Relaxed structures from a DFT study of the Σ11 (110)/(-7 -7 12)[1-10] asymmetric tilt grain boundary in bcc W

They can include metastable forms and reference structures, such as a clean host or a free molecule. Learned potentials proposed many of the starting structures, and made any amorphous part.

One form of the boundary (W144), relaxed in r2SCAN:
144
Lattice="4.4816 0 0 2.2408 17.4294 -0.0027 0 1.4792 29.924" pbc="T T T"
W 3.361 0.785 0.011
W 1.12 2.361 0.031
W 3.361 3.937 0.039
W 1.12 5.523 0.033
W 3.361 7.114 0.023
W 1.12 8.715 0
W 1.12 7.116 2.232
W 3.361 8.718 2.228
W 5.602 10.317 2.184
W 3.361 11.906 2.211
W 5.602 13.491 2.195
W 3.361 15.065 2.236
W 5.602 16.646 2.244
W 1.12 0.786 2.288
W 3.361 2.364 2.287
W 1.12 3.933 2.286
W 3.361 5.526 2.278
W 1.12 8.745 4.392
W 3.361 10.327 4.417
W 5.602 11.908 4.411
W 3.361 0.772 4.532
W 3.361 3.939 4.54
W 1.12 5.501 4.494
W 3.361 7.125 4.46
W 3.361 13.49 4.451
W 5.602 15.054 4.46
W 3.361 16.635 4.526
W 1.12 2.346 4.564
W 1.12 7.245 6.474
W 5.602 10.362 6.532
W 5.602 13.462 6.585
W 3.361 2.254 6.721
W 3.361 8.811 6.74
W 5.602 16.555 6.654
W 1.12 3.874 6.849
W 3.361 5.485 6.813
W 3.361 11.915 6.773
W 3.361 15.028 6.833
W 1.12 0.753 7.011
W 1.12 5.982 8.57
W 1.12 8.832 8.646
W 5.602 11.748 8.736
W 5.602 14.621 8.875
W 5.602 17.401 9.062
W 3.361 2.606 9.292
W 3.361 5.211 9.651
W 3.361 7.923 9.724
W 3.361 10.711 9.763
W 3.361 13.519 9.918
W 3.361 16.273 10.145
W 1.12 1.55 10.425
W 1.12 4.211 10.788
W 1.12 6.969 11.046
W 5.602 9.725 11.117
W 5.602 12.5 11.234
W 5.602 15.259 11.427
W 5.602 17.974 11.68
W 3.361 3.229 11.976
W 3.361 5.967 12.233
W 3.361 8.722 12.343
W 3.361 11.474 12.448
W 3.361 14.226 12.616
W 3.361 16.964 12.861
W 1.12 2.238 13.163
W 1.12 4.959 13.437
W 1.12 7.711 13.602
W 5.602 10.463 13.711
W 5.602 13.213 13.858
W 5.602 15.95 14.083
W 3.361 1.238 14.368
W 3.361 3.955 14.635
W 3.361 6.703 14.84
W 3.361 9.452 14.962
W 3.361 12.201 15.085
W 3.361 14.949 15.289
W 3.361 17.666 15.557
W 1.12 2.954 15.841
W 1.12 5.691 16.067
W 1.12 8.441 16.213
W 5.602 11.193 16.322
W 5.602 13.945 16.487
W 5.602 16.666 16.761
W 3.361 1.94 17.063
W 3.361 4.678 17.308
W 3.361 7.43 17.476
W 3.361 10.182 17.581
W 3.361 12.937 17.691
W 3.361 15.675 17.948
W 1.12 0.93 18.244
W 1.12 3.645 18.497
W 1.12 6.404 18.69
W 1.12 9.178 18.808
W 5.602 11.935 18.878
W 5.602 14.693 19.136
W 5.602 17.354 19.5
W 3.361 2.631 19.779
W 3.361 5.385 20.007
W 3.361 8.193 20.161
W 3.361 10.981 20.2
W 3.361 13.692 20.273
W 3.361 16.298 20.633
W 1.12 1.503 20.862
W 1.12 4.283 21.049
W 1.12 7.156 21.189
W 5.602 10.071 21.278
W 5.602 12.922 21.354
W 5.602 18.151 22.913
W 3.361 3.876 23.091
W 3.361 13.419 23.111
W 5.602 15.03 23.075
W 3.361 6.989 23.151
W 3.361 10.093 23.184
W 3.361 16.65 23.203
W 1.12 2.349 23.27
W 1.12 5.442 23.339
W 1.12 8.542 23.392
W 5.602 11.659 23.45
W 3.361 2.269 25.398
W 5.602 13.403 25.43
W 3.361 14.965 25.384
W 5.602 16.558 25.36
W 3.361 18.132 25.392
W 1.12 3.85 25.464
W 3.361 5.414 25.474
W 1.12 6.996 25.513
W 3.361 8.577 25.507
W 5.602 10.159 25.532
W 3.361 11.779 25.464
W 3.361 13.378 27.647
W 5.602 14.971 27.638
W 3.361 16.54 27.637
W 5.602 18.118 27.636
W 1.12 2.258 27.68
W 3.361 3.839 27.688
W 1.12 5.413 27.729
W 3.361 6.998 27.713
W 1.12 8.587 27.741
W 3.361 10.186 27.696
W 5.602 11.788 27.692
W 3.361 11.79 29.901
W 5.602 13.381 29.891
W 3.361 14.967 29.886
W 5.602 16.543 29.894
W 3.361 18.119 29.913

One form of the boundary (W156), relaxed in r2SCAN:
156
Lattice="4.4816 0 0 2.2408 17.4294 0.0019 2.2408 4.1742 32.3797" pbc="T T T"
W 2.241 0 0
W 4.482 1.581 0.031
W 2.241 3.161 0.048
W 2.241 6.33 0.042
W 4.482 7.922 0.021
W 4.482 4.745 0.066
W 4.482 9.501 2.206
W 2.241 11.101 2.202
W 4.482 12.687 2.162
W 2.241 14.276 2.203
W 4.482 15.856 2.204
W 2.241 1.587 2.272
W 4.482 3.167 2.312
W 2.241 4.748 2.31
W 4.482 6.322 2.287
W 2.241 7.916 2.269
W 6.722 17.437 2.254
W 2.241 9.51 4.44
W 4.482 11.126 4.377
W 2.241 12.701 4.405
W 4.482 14.284 4.408
W 4.482 1.579 4.547
W 2.241 6.327 4.542
W 4.482 7.888 4.486
W 6.722 15.858 4.458
W 4.482 17.43 4.475
W 2.241 3.156 4.55
W 4.482 4.729 4.58
W 4.482 9.631 6.463
W 4.482 12.741 6.525
W 4.482 15.838 6.595
W 2.241 1.504 6.67
W 2.241 4.635 6.731
W 2.241 11.193 6.728
W 2.241 7.887 6.798
W 2.241 14.295 6.764
W 4.482 6.268 6.853
W 6.722 17.414 6.858
W 4.482 3.139 7.03
W 4.482 8.368 8.561
W 4.482 11.215 8.645
W 4.482 14.117 8.747
W 4.482 16.984 8.895
W 2.241 2.322 9.082
W 2.241 4.956 9.304
W 2.241 7.568 9.627
W 2.241 10.291 9.72
W 2.241 13.083 9.774
W 6.722 15.879 9.935
W 6.722 18.626 10.167
W 4.482 3.901 10.435
W 4.482 6.567 10.777
W 4.482 9.334 11.033
W 4.482 12.096 11.121
W 4.482 14.865 11.251
W 4.482 17.613 11.449
W 2.241 2.893 11.695
W 2.241 5.582 11.967
W 2.241 8.328 12.212
W 2.241 11.092 12.334
W 6.722 13.843 12.462
W 6.722 16.586 12.644
W 4.482 1.885 12.883
W 4.482 4.588 13.16
W 4.482 7.314 13.412
W 4.482 10.075 13.582
W 4.482 12.835 13.722
W 4.482 15.579 13.894
W 4.482 18.306 14.12
W 2.241 3.591 14.378
W 2.241 6.314 14.614
W 2.241 9.066 14.811
W 6.722 11.823 14.957
W 6.722 14.571 15.119
W 6.722 17.303 15.333
W 4.482 2.593 15.585
W 4.482 5.312 15.832
W 4.482 8.05 16.036
W 4.482 10.804 16.19
W 4.482 13.557 16.344
W 4.482 16.295 16.547
W 4.482 19.014 16.794
W 2.241 4.304 17.047
W 2.241 7.036 17.26
W 2.241 9.784 17.423
W 6.722 12.541 17.568
W 6.722 15.293 17.765
W 6.722 18.016 18.001
W 4.482 3.301 18.259
W 4.482 6.028 18.485
W 4.482 8.773 18.657
W 4.482 11.532 18.797
W 4.482 14.293 18.967
W 4.482 17.019 19.219
W 4.482 19.722 19.497
W 2.241 5.021 19.735
W 2.241 7.764 19.917
W 6.722 10.515 20.045
W 6.722 13.279 20.168
W 6.722 16.025 20.412
W 6.722 18.714 20.684
W 4.482 3.994 20.93
W 4.482 6.742 21.128
W 4.482 9.511 21.259
W 4.482 12.273 21.346
W 4.482 15.04 21.602
W 4.482 17.706 21.945
W 2.241 2.981 22.212
W 2.241 5.728 22.444
W 6.722 8.524 22.605
W 6.722 11.316 22.659
W 6.722 14.039 22.752
W 6.722 16.651 23.075
W 6.722 19.285 23.297
W 4.482 4.624 23.485
W 4.482 7.49 23.633
W 4.482 10.392 23.734
W 4.482 13.24 23.819
W 4.482 18.468 25.349
W 2.241 4.193 25.522
W 4.482 15.34 25.526
W 6.722 7.312 25.615
W 6.722 13.72 25.581
W 6.722 16.972 25.649
W 6.722 10.414 25.651
W 6.722 20.104 25.709
W 4.482 5.77 25.784
W 4.482 8.866 25.854
W 4.482 11.976 25.917
W 6.722 15.28 27.837
W 4.482 16.878 27.799
W 6.722 18.451 27.829
W 4.482 20.029 27.832
W 4.482 4.177 27.904
W 2.241 5.749 27.921
W 6.722 12.097 27.939
W 4.482 13.719 27.893
W 4.482 7.323 27.971
W 6.722 8.906 27.974
W 4.482 10.481 28.002
W 2.241 4.171 30.125
W 6.722 13.691 30.111
W 4.482 15.286 30.092
W 6.722 16.859 30.069
W 4.482 18.44 30.068
W 6.722 20.02 30.107
W 4.482 5.751 30.176
W 6.722 7.331 30.176
W 4.482 8.92 30.217
W 6.722 10.506 30.177
W 4.482 12.106 30.174
W 6.722 15.278 32.337
W 4.482 16.862 32.313
W 6.722 18.446 32.332
W 4.482 20.027 32.348
W 4.482 13.686 32.358

One form of the boundary (W151), relaxed in r2SCAN:
151
Lattice="4.4816 0 0 2.2408 17.4294 -0.0016 2.2408 -3.4306 31.3667" pbc="T T T"
W 2.241 0 0
W 4.482 1.597 0.022
W 2.241 3.188 0.027
W 4.482 4.777 0.036
W 2.241 6.355 0.022
W 4.482 7.929 0.011
W 4.482 0.012 2.229
W 2.241 1.604 2.23
W 2.241 11.071 2.231
W 4.482 12.646 2.198
W 2.241 14.252 2.207
W 4.482 15.847 2.181
W 4.482 3.188 2.27
W 2.241 4.776 2.275
W 4.482 6.349 2.293
W 2.241 7.923 2.275
W 4.482 9.49 2.274
W 2.241 0.013 4.42
W 2.241 12.659 4.424
W 4.482 14.292 4.365
W 6.722 15.86 4.418
W 4.482 1.596 4.478
W 2.241 3.165 4.481
W 4.482 4.753 4.541
W 2.241 6.322 4.526
W 2.241 9.49 4.541
W 4.482 11.057 4.455
W 4.482 7.912 4.586
W 4.482 12.808 6.409
W 4.482 15.885 6.525
W 2.241 1.548 6.594
W 2.241 4.645 6.651
W 2.241 7.84 6.693
W 6.722 14.341 6.728
W 4.482 0.021 6.782
W 2.241 10.97 6.796
W 4.482 3.134 6.898
W 4.482 6.289 6.942
W 4.482 8.898 7.935
W 4.482 11.46 8.445
W 4.482 14.304 8.634
W 2.241 -0.235 8.764
W 2.241 2.59 8.921
W 2.241 5.296 9.098
W 2.241 7.948 9.285
W 2.241 10.599 9.587
W 6.722 13.348 9.696
W 6.722 16.132 9.788
W 4.482 1.482 9.968
W 4.482 4.219 10.203
W 4.482 6.922 10.442
W 4.482 9.616 10.754
W 4.482 12.371 11.005
W 4.482 15.135 11.127
W 2.241 0.465 11.28
W 2.241 3.205 11.48
W 2.241 5.927 11.698
W 2.241 8.626 11.951
W 6.722 11.371 12.183
W 6.722 14.127 12.331
W 4.482 -0.559 12.481
W 4.482 2.182 12.668
W 4.482 4.913 12.895
W 4.482 7.633 13.149
W 4.482 10.364 13.392
W 4.482 13.115 13.583
W 4.482 15.856 13.745
W 2.241 1.165 13.921
W 2.241 3.901 14.127
W 2.241 6.633 14.36
W 6.722 9.371 14.596
W 6.722 12.117 14.805
W 6.722 14.854 14.977
W 4.482 0.16 15.142
W 4.482 2.896 15.336
W 4.482 5.633 15.561
W 4.482 8.363 15.806
W 4.482 11.099 16.03
W 4.482 13.836 16.224
W 2.241 -0.858 16.389
W 2.241 1.879 16.562
W 2.241 4.624 16.77
W 6.722 7.363 17.007
W 6.722 10.095 17.239
W 6.722 12.831 17.446
W 4.482 -1.861 17.621
W 4.482 0.881 17.783
W 4.482 3.632 17.974
W 4.482 6.363 18.217
W 4.482 9.083 18.471
W 4.482 11.814 18.699
W 4.482 14.554 18.886
W 2.241 -0.132 19.036
W 2.241 2.625 19.184
W 6.722 5.37 19.416
W 6.722 8.069 19.668
W 6.722 10.791 19.887
W 6.722 13.531 20.087
W 4.482 -1.139 20.239
W 4.482 1.625 20.361
W 4.482 4.38 20.612
W 4.482 7.074 20.924
W 4.482 9.777 21.163
W 4.482 12.514 21.399
W 2.241 -2.136 21.578
W 2.241 0.647 21.67
W 6.722 3.396 21.779
W 6.722 6.047 22.081
W 6.722 8.7 22.268
W 6.722 11.406 22.446
W 6.722 14.231 22.603
W 4.482 -0.308 22.732
W 4.482 2.536 22.921
W 4.482 5.098 23.432
W 4.482 7.706 24.424
W 4.482 10.862 24.468
W 2.241 -0.345 24.638
W 6.722 3.026 24.57
W 4.482 13.974 24.584
W 6.722 6.156 24.674
W 6.722 9.351 24.715
W 4.482 -1.889 24.841
W 6.722 12.448 24.772
W 4.482 1.188 24.957
W 6.722 4.506 26.825
W 4.482 6.084 26.78
W 6.722 7.674 26.841
W 4.482 9.243 26.826
W 2.241 -1.864 26.948
W 6.722 1.337 26.942
W 4.482 2.939 26.911
W 6.722 10.831 26.886
W 4.482 12.4 26.889
W 6.722 13.983 26.946
W 4.482 -0.296 27.001
W 6.722 2.925 29.135
W 4.482 4.506 29.093
W 6.722 6.073 29.092
W 4.482 7.647 29.074
W 6.722 9.22 29.092
W 4.482 10.807 29.096
W 6.722 12.392 29.136
W 4.482 13.984 29.137
W 4.482 -1.851 29.186
W 6.722 -0.256 29.159
W 4.482 1.349 29.168
W 6.722 7.641 31.345
W 4.482 9.219 31.331
W 6.722 10.808 31.339
W 4.482 12.399 31.345
W 4.482 6.067 31.355

One form of the boundary (W163), relaxed in r2SCAN:
163
Lattice="4.4816 0 0 2.2408 17.4294 -0.0007 0 -3.8605 33.8131" pbc="T T T"
W 1.12 0.006 1.119
W 3.361 1.595 1.14
W 3.361 7.919 1.141
W 5.602 9.5 1.117
W 3.361 11.08 1.09
W 5.602 12.669 1.077
W 3.361 14.254 1.073
W 5.602 15.847 1.095
W 1.12 3.182 1.165
W 3.361 4.762 1.166
W 1.12 6.345 1.163
W 3.361 0.011 3.336
W 5.602 11.071 3.319
W 3.361 12.674 3.316
W 5.602 14.266 3.283
W 3.361 15.855 3.332
W 1.12 1.595 3.387
W 3.361 3.181 3.399
W 1.12 4.758 3.428
W 3.361 6.335 3.413
W 1.12 7.908 3.412
W 3.361 9.492 3.365
W 3.361 11.082 5.544
W 5.602 12.713 5.481
W 3.361 14.278 5.527
W 5.602 15.857 5.53
W 1.12 0.007 5.59
W 3.361 1.575 5.599
W 5.602 9.475 5.583
W 1.12 3.161 5.667
W 3.361 4.733 5.658
W 1.12 6.323 5.718
W 3.361 7.907 5.676
W 5.602 11.229 7.528
W 5.602 14.304 7.642
W 3.361 -0.037 7.708
W 3.361 3.053 7.776
W 3.361 6.243 7.822
W 3.361 12.759 7.842
W 3.361 9.396 7.921
W 3.361 15.865 7.894
W 1.12 1.545 8.015
W 1.12 4.699 8.082
W 1.12 7.319 9.053
W 5.602 9.884 9.567
W 5.602 12.729 9.752
W 5.602 15.616 9.886
W 3.361 0.997 10.045
W 3.361 3.707 10.222
W 3.361 6.362 10.406
W 3.361 9.018 10.704
W 3.361 11.771 10.812
W 3.361 14.553 10.914
W 1.12 -0.104 11.1
W 1.12 2.63 11.33
W 1.12 5.333 11.563
W 5.602 8.031 11.867
W 5.602 10.792 12.121
W 5.602 13.557 12.249
W 3.361 -1.118 12.409
W 3.361 1.618 12.606
W 3.361 4.338 12.821
W 3.361 7.04 13.065
W 3.361 9.792 13.296
W 3.361 12.55 13.451
W 3.361 15.289 13.609
W 1.12 0.593 13.8
W 1.12 3.321 14.018
W 1.12 6.046 14.264
W 5.602 8.785 14.5
W 5.602 11.542 14.698
W 5.602 14.28 14.872
W 3.361 -0.421 15.056
W 3.361 2.309 15.258
W 3.361 5.042 15.476
W 3.361 7.789 15.703
W 3.361 10.541 15.914
W 3.361 13.28 16.103
W 1.12 -1.424 16.284
W 1.12 1.304 16.473
W 1.12 4.04 16.682
W 1.12 6.784 16.906
W 5.602 9.528 17.131
W 5.602 12.264 17.34
W 5.602 14.991 17.529
W 3.361 0.288 17.709
W 3.361 3.026 17.899
W 3.361 5.778 18.11
W 3.361 8.526 18.337
W 3.361 11.259 18.555
W 3.361 13.989 18.757
W 1.12 -0.713 18.941
W 1.12 2.026 19.115
W 1.12 4.783 19.313
W 5.602 7.522 19.549
W 5.602 10.247 19.794
W 5.602 12.974 20.013
W 3.361 -1.721 20.204
W 3.361 1.018 20.362
W 3.361 3.776 20.517
W 3.361 6.527 20.748
W 3.361 9.23 20.992
W 3.361 11.95 21.206
W 3.361 14.686 21.404
W 1.12 0.011 21.564
W 1.12 2.775 21.692
W 1.12 5.537 21.945
W 5.602 8.235 22.25
W 5.602 10.938 22.483
W 5.602 13.672 22.713
W 3.361 -0.985 22.898
W 3.361 1.797 23.001
W 3.361 4.55 23.109
W 3.361 7.205 23.407
W 3.361 9.86 23.591
W 3.361 12.571 23.768
W 1.12 -2.048 23.926
W 1.12 0.839 24.061
W 1.12 3.684 24.246
W 5.602 6.249 24.76
W 5.602 8.868 25.731
W 5.602 12.023 25.798
W 3.361 -2.297 25.919
W 3.361 4.172 25.891
W 3.361 0.809 25.971
W 3.361 7.325 25.991
W 3.361 10.514 26.037
W 3.361 13.605 26.104
W 1.12 -0.737 26.171
W 1.12 2.339 26.285
W 3.361 5.661 28.137
W 5.602 7.245 28.095
W 5.602 10.407 28.146
W 1.12 4.093 28.229
W 3.361 8.835 28.155
W 3.361 11.993 28.214
W 5.602 13.561 28.223
W 1.12 -2.289 28.283
W 3.361 -0.711 28.286
W 1.12 0.855 28.332
W 3.361 2.486 28.269
W 3.361 4.075 30.448
W 5.602 5.66 30.401
W 3.361 7.232 30.4
W 5.602 8.809 30.385
W 3.361 10.386 30.414
W 5.602 11.972 30.426
W 3.361 -2.287 30.481
W 1.12 -0.698 30.53
W 3.361 0.894 30.496
W 1.12 2.496 30.494
W 3.361 13.557 30.477
W 3.361 8.806 32.647
W 5.602 10.386 32.648
W 1.12 -2.279 32.718
W 3.361 -0.686 32.74
W 1.12 0.899 32.735
W 3.361 2.488 32.723
W 1.12 4.068 32.696
W 3.361 5.648 32.672
W 5.602 7.223 32.65
W 3.361 11.973 32.673
W 5.602 13.562 32.694
